Relaxed crystal structures

Dy2O2(O2) (P-3m1), relaxed in r2SCAN:
{"group": "P-3m1", "cell": {"a": 3.7, "c": 6.858}, "sites": [["Dy", "2d", "1/3", "2/3", 0.2887], ["O", "2d", "1/3", "2/3", 0.6203], ["O", "2c", 0, 0, 0.108]]}

Dy2O2(O2) (C2/m), relaxed in r2SCAN:
{"group": "C2/m", "cell": {"a": 6.569, "b": 3.792, "c": 6.199, "beta": 97.59}, "sites": [["Dy", "4i", 0.1928, 0, 0.2297], ["O", "4i", 0.1488, 0, 0.8556], ["O", "4i", 0.4136, 0, 0.5656]]}

DySbO3 (Pnma), relaxed in r2SCAN:
{"group": "Pnma", "cell": {"a": 6.348, "b": 8.278, "c": 5.598}, "sites": [["Dy", "4b", 0, 0, 0.5], ["Sb", "4c", -0.0118, 0.25, 0.9812], ["O", "4c", 0.0471, 0.25, 0.3301], ["O", "8d", 0.1758, 0.0712, 0.8565]]}

Dy15SbO24 (R3), relaxed in r2SCAN:
{"group": "R3", "cell": {"a": 15.004, "c": 9.194}, "sites": [["Sb", "3a", 0, 0, -0.0053], ["Dy", "9b", 0.3321, 0.1661, 0.6674], ["Dy", "9b", 0.8964, 0.0716, 0.3565], ["Dy", "9b", 0.1062, 0.9267, 0.645], ["Dy", "9b", 0.1033, 0.4287, 0.6431], ["Dy", "9b", 0.8968, 0.5755, 0.3551], ["O", "9b", 0.1913, 0.3423, 0.5812], ["O", "9b", 0.8099, 0.6635, 0.4238], ["O", "9b", 0.7309, 0.9999, 0.2618], ["O", "9b", 0.2741, 0.0018, 0.7393], ["O", "9b", 0.2368, 0.732, 0.2748], ["O", "9b", 0.7643, 0.2667, 0.7245], ["O", "9b", 0.1435, 0.0664, 0.1099], ["O", "9b", 0.8246, 0.92, 0.8812]]}

Dy16O23(O2) (P1), relaxed in r2SCAN:
{"group": "P1", "cell": {"a": 9.266, "b": 9.227, "c": 9.137, "alpha": 70.62, "beta": 70.87, "gamma": 109.79}, "sites": [["Dy", "1a", 0.0085, 0.9915, 0], ["Dy", "1a", -0.0015, 0.5017, 0.5022], ["Dy", "1a", 0.4977, 0.0042, 0.5021], ["Dy", "1a", 0.4969, 0.5037, 0.0034], ["Dy", "1a", 0.5327, 0.2859, 0.7485], ["Dy", "1a", 0.469, 0.7236, 0.2511], ["Dy", "1a", 0.9611, 0.2192, 0.2502], ["Dy", "1a", 0.0307, 0.7818, 0.7515], ["Dy", "1a", 0.2451, 0.9676, 0.2871], ["Dy", "1a", 0.7483, 0.0348, 0.7218], ["Dy", "1a", 0.7448, 0.5325, 0.2211], ["Dy", "1a", 0.2696, 0.486, 0.7688], ["Dy", "1a", 0.2819, 0.7499, 0.9706], ["Dy", "1a", 0.6985, 0.2511, 0.0389], ["Dy", "1a", 0.2135, 0.252, 0.5333], ["Dy", "1a", 0.7849, 0.7556, 0.4666], ["O", "1a", 0.7253, 0.96, 0.5143], ["O", "1a", 0.268, 0.0444, 0.4935], ["O", "1a", 0.5362, 0.5488, 0.7266], ["O", "1a", 0.4651, 0.4582, 0.2739], ["O", "1a", 0.0285, 0.7552, 0.0154], ["O", "1a", 0.767, 0.2633, 0.7732], ["O", "1a", 0.2249, 0.7401, 0.2317], ["O", "1a", 0.7648, 0.537, 0.9588], ["O", "1a", 0.231, 0.4715, 0.0415], ["O", "1a", 0.9885, 0.7305, 0.5425], ["O", "1a", 0.0063, 0.2726, 0.4597], ["O", "1a", 0.7272, 0.7657, 0.2447], ["O", "1a", 0.2683, 0.2334, 0.7628], ["O", "1a", 0.4931, 0.9651, 0.272], ["O", "1a", 0.4858, 0.0326, 0.7447], ["O", "1a", 0.2411, 0.5153, 0.5285], ["O", "1a", 0.7611, 0.4915, 0.4712], ["O", "1a", 0.2615, 0.7344, 0.7278], ["O", "1a", 0.7329, 0.2724, 0.276], ["O", "1a", 0.9575, 0.9887, 0.773], ["O", "1a", 0.0437, 0.0179, 0.2276], ["O", "1a", 0.5397, 0.7731, 0.9716], ["O", "1a", 0.4514, 0.2321, 0.0323], ["O", "1a", 0.8454, 0.1093, 1.0808], ["O", "1a", 0.9843, 0.2974, 0.9627]]}

Na2Dy8Ge6O24(O2) (P-3), relaxed in r2SCAN:
{"group": "P-3", "cell": {"a": 9.493, "c": 6.838}, "sites": [["Dy", "2d", "1/3", "2/3", -0.0003], ["Na", "2d", "1/3", "2/3", 0.4946], ["Dy", "6g", 0.2437, 0.9926, 0.2478], ["Ge", "6g", 0.3905, 0.3722, 0.2546], ["O", "6g", 0.2921, 0.4833, 0.2461], ["O", "6g", 0.6027, 0.4839, 0.2644], ["O", "6g", 0.3593, 0.2482, 0.0491], ["O", "6g", 0.2848, 0.2169, 0.4255], ["O", "2c", 0, 0, 0.1106]]}

Dy14In2O23(O2) (P1), relaxed in r2SCAN:
{"group": "P1", "cell": {"a": 9.216, "b": 9.199, "c": 9.073, "alpha": 70.39, "beta": 71.12, "gamma": 109.68}, "sites": [["Dy", "1a", 0.0085, 0.9915, 0], ["Dy", "1a", 0.9976, 0.5066, 0.5011], ["In", "1a", 0.4973, 0.0095, 0.5005], ["In", "1a", 0.4968, 0.5086, 0.0014], ["Dy", "1a", 0.532, 0.2908, 0.7472], ["Dy", "1a", 0.4685, 0.7292, 0.2474], ["Dy", "1a", 0.9611, 0.2269, 0.2453], ["Dy", "1a", 0.0306, 0.7848, 0.7504], ["Dy", "1a", 0.2457, 0.9739, 0.287], ["Dy", "1a", 0.7479, 0.0394, 0.7173], ["Dy", "1a", 0.74, 0.5355, 0.2207], ["Dy", "1a", 0.2769, 0.4966, 0.7621], ["Dy", "1a", 0.2861, 0.7545, 0.9652], ["Dy", "1a", 0.6933, 0.2567, 0.0412], ["Dy", "1a", 0.2137, 0.2564, 0.5302], ["Dy", "1a", 0.7841, 0.762, 0.4662], ["O", "1a", 0.7209, 0.9661, 0.5091], ["O", "1a", 0.2722, 0.0495, 0.4936], ["O", "1a", 0.5413, 0.5552, 0.7296], ["O", "1a", 0.4625, 0.4633, 0.2682], ["O", "1a", 0.0268, 0.7522, 0.0156], ["O", "1a", 0.7631, 0.2658, 0.7729], ["O", "1a", 0.2276, 0.7492, 0.2267], ["O", "1a", 0.7577, 0.5444, 0.9561], ["O", "1a", 0.2382, 0.4743, 0.0405], ["O", "1a", 0.9896, 0.7359, 0.54], ["O", "1a", 0.005, 0.2776, 0.4575], ["O", "1a", 0.7294, 0.7756, 0.2385], ["O", "1a", 0.2638, 0.2394, 0.765], ["O", "1a", 0.4962, 0.9696, 0.2739], ["O", "1a", 0.485, 0.039, 0.7373], ["O", "1a", 0.2424, 0.5202, 0.5245], ["O", "1a", 0.7592, 0.4985, 0.4698], ["O", "1a", 0.2697, 0.745, 0.719], ["O", "1a", 0.7222, 0.2718, 0.2834], ["O", "1a", 0.9587, 0.992, 0.7694], ["O", "1a", 0.0415, 0.0226, 0.2284], ["O", "1a", 0.5422, 0.7765, 0.9663], ["O", "1a", 0.4467, 0.2387, 0.0328], ["O", "1a", 0.872, 0.1451, 0.0517], ["O", "1a", 0.9849, 0.3406, 0.9541]]}

Dy15AsO24 (R3), relaxed in HSEsol:
{"group": "R3", "cell": {"a": 14.817, "c": 9.15}, "sites": [["As", "3a", 0, 0, 0.0159], ["Dy", "9b", 0.332, 0.1661, 0.6674], ["Dy", "9b", 0.8969, 0.0713, 0.358], ["Dy", "9b", 0.1065, 0.9265, 0.6461], ["Dy", "9b", 0.105, 0.4313, 0.6402], ["Dy", "9b", 0.8951, 0.5753, 0.3536], ["O", "9b", 0.1919, 0.3446, 0.5818], ["O", "9b", 0.8095, 0.6631, 0.4247], ["O", "9b", 0.7329, 1.0013, 0.2606], ["O", "9b", 0.2749, 0.0016, 0.7391], ["O", "9b", 0.2367, 0.7322, 0.2727], ["O", "9b", 0.7645, 0.2663, 0.7256], ["O", "9b", 0.1301, 0.0608, 0.1105], ["O", "9b", 0.8222, 0.9192, 0.8784]]}

Dy31SbO48 (R3), relaxed in r2SCAN:
{"group": "R3", "cell": {"a": 14.996, "c": 18.368}, "sites": [["Sb", "3a", 0, 0, 0.9967], ["Dy", "3a", 0, 0, 0.5003], ["Dy", "9b", 0.6665, 0.834, 0.3326], ["Dy", "9b", 0.668, 0.8332, 0.8343], ["Dy", "9b", 0.1041, 0.9283, 0.1777], ["Dy", "9b", 0.1044, 0.9276, 0.6779], ["Dy", "9b", 0.8945, 0.0726, 0.3227], ["Dy", "9b", 0.8944, 0.0732, 0.8223], ["Dy", "9b", 0.8965, 0.5713, 0.3218], ["Dy", "9b", 0.8952, 0.5725, 0.8222], ["Dy", "9b", 0.105, 0.4276, 0.1775], ["Dy", "9b", 0.1032, 0.4244, 0.6775], ["O", "9b", 0.8092, 0.6588, 0.2918], ["O", "9b", 0.8083, 0.6592, 0.7886], ["O", "9b", 0.1904, 0.3388, 0.2093], ["O", "9b", 0.1908, 0.3375, 0.7128], ["O", "9b", 0.2695, -0.0007, 0.1306], ["O", "9b", 0.2711, 0.0013, 0.6302], ["O", "9b", 0.7284, 0.9996, 0.3698], ["O", "9b", 0.7261, 0.9981, 0.8698], ["O", "9b", 0.7632, 0.2678, 0.1383], ["O", "9b", 0.7637, 0.2673, 0.6366], ["O", "9b", 0.2362, 0.7329, 0.3617], ["O", "9b", 0.2359, 0.7332, 0.8628], ["O", "9b", 0.8568, 0.9336, 0.0548], ["O", "9b", 0.8438, 0.9278, 0.5573], ["O", "9b", 0.1755, 0.0801, 0.9406], ["O", "9b", 0.1558, 0.072, 0.4426]]}

TlDy15O23(O2) (P1), relaxed in HSEsol:
{"group": "P1", "cell": {"a": 9.196, "b": 9.174, "c": 9.051, "alpha": 70.46, "beta": 70.93, "gamma": 109.84}, "sites": [["Dy", "1a", 0.0085, 0.9915, 0], ["Dy", "1a", -0.0013, 0.5033, 0.5018], ["Tl", "1a", 0.4985, 0.0061, 0.5013], ["Dy", "1a", 0.4973, 0.5052, 0.0026], ["Dy", "1a", 0.5326, 0.2878, 0.7473], ["Dy", "1a", 0.4698, 0.725, 0.2505], ["Dy", "1a", 0.9617, 0.2201, 0.2492], ["Dy", "1a", 0.0311, 0.7842, 0.7508], ["Dy", "1a", 0.2449, 0.9685, 0.2869], ["Dy", "1a", 0.7492, 0.0373, 0.7203], ["Dy", "1a", 0.7441, 0.5335, 0.2215], ["Dy", "1a", 0.2711, 0.4891, 0.7664], ["Dy", "1a", 0.2829, 0.751, 0.9696], ["Dy", "1a", 0.6981, 0.2527, 0.0392], ["Dy", "1a", 0.2138, 0.2541, 0.5327], ["Dy", "1a", 0.7852, 0.7568, 0.4659], ["O", "1a", 0.7294, 0.961, 0.5143], ["O", "1a", 0.2649, 0.0469, 0.4916], ["O", "1a", 0.5365, 0.5491, 0.7261], ["O", "1a", 0.466, 0.4615, 0.2731], ["O", "1a", 0.0285, 0.7555, 0.0149], ["O", "1a", 0.7657, 0.2642, 0.7729], ["O", "1a", 0.2269, 0.7429, 0.2303], ["O", "1a", 0.7646, 0.5381, 0.9593], ["O", "1a", 0.232, 0.4736, 0.0397], ["O", "1a", 0.9887, 0.7314, 0.5419], ["O", "1a", 0.0068, 0.275, 0.4588], ["O", "1a", 0.7288, 0.7678, 0.2427], ["O", "1a", 0.2671, 0.2359, 0.7632], ["O", "1a", 0.4943, 0.9665, 0.2712], ["O", "1a", 0.486, 0.0345, 0.7436], ["O", "1a", 0.2412, 0.5165, 0.5274], ["O", "1a", 0.7618, 0.494, 0.4706], ["O", "1a", 0.2615, 0.7365, 0.7264], ["O", "1a", 0.7335, 0.2737, 0.2765], ["O", "1a", 0.9578, 0.9902, 0.7724], ["O", "1a", 0.0441, 0.0192, 0.2269], ["O", "1a", 0.5394, 0.7745, 0.9708], ["O", "1a", 0.452, 0.2338, 0.0315], ["O", "1a", 0.8518, 0.1177, 0.0747], ["O", "1a", 0.9839, 0.3043, 0.962]]}

TlDy15O23(O2) (P1), relaxed in r2SCAN:
{"group": "P1", "cell": {"a": 9.276, "b": 9.25, "c": 9.13, "alpha": 70.46, "beta": 70.93, "gamma": 109.82}, "sites": [["Dy", "1a", 0.0085, 0.9915, 0], ["Dy", "1a", -0.0015, 0.5028, 0.5021], ["Tl", "1a", 0.4982, 0.0058, 0.5017], ["Dy", "1a", 0.4971, 0.5048, 0.0029], ["Dy", "1a", 0.5323, 0.2874, 0.7476], ["Dy", "1a", 0.4696, 0.7246, 0.2508], ["Dy", "1a", 0.962, 0.2199, 0.2493], ["Dy", "1a", 0.0302, 0.7836, 0.7512], ["Dy", "1a", 0.2444, 0.9682, 0.2867], ["Dy", "1a", 0.7492, 0.0367, 0.7211], ["Dy", "1a", 0.744, 0.5332, 0.2218], ["Dy", "1a", 0.2713, 0.4889, 0.7663], ["Dy", "1a", 0.2821, 0.7502, 0.9705], ["Dy", "1a", 0.6981, 0.2523, 0.039], ["Dy", "1a", 0.2137, 0.2538, 0.5327], ["Dy", "1a", 0.7849, 0.7563, 0.4664], ["O", "1a", 0.7306, 0.9606, 0.515], ["O", "1a", 0.2632, 0.0465, 0.4913], ["O", "1a", 0.5364, 0.5493, 0.7261], ["O", "1a", 0.4657, 0.4604, 0.2736], ["O", "1a", 0.0282, 0.7552, 0.0156], ["O", "1a", 0.7659, 0.264, 0.7733], ["O", "1a", 0.2261, 0.7422, 0.2306], ["O", "1a", 0.7644, 0.5378, 0.9592], ["O", "1a", 0.2318, 0.473, 0.0404], ["O", "1a", 0.9881, 0.7307, 0.5424], ["O", "1a", 0.007, 0.275, 0.4588], ["O", "1a", 0.7281, 0.7676, 0.2433], ["O", "1a", 0.2672, 0.2352, 0.7632], ["O", "1a", 0.494, 0.9661, 0.2702], ["O", "1a", 0.4853, 0.0337, 0.7457], ["O", "1a", 0.2412, 0.5167, 0.5276], ["O", "1a", 0.7614, 0.4931, 0.4709], ["O", "1a", 0.2594, 0.7347, 0.728], ["O", "1a", 0.7349, 0.2747, 0.2755], ["O", "1a", 0.9572, 0.9897, 0.773], ["O", "1a", 0.0442, 0.019, 0.2267], ["O", "1a", 0.5395, 0.7741, 0.9712], ["O", "1a", 0.4516, 0.2334, 0.0316], ["O", "1a", 0.8495, 0.1149, 0.0762], ["O", "1a", 0.9845, 0.3046, 0.9615]]}
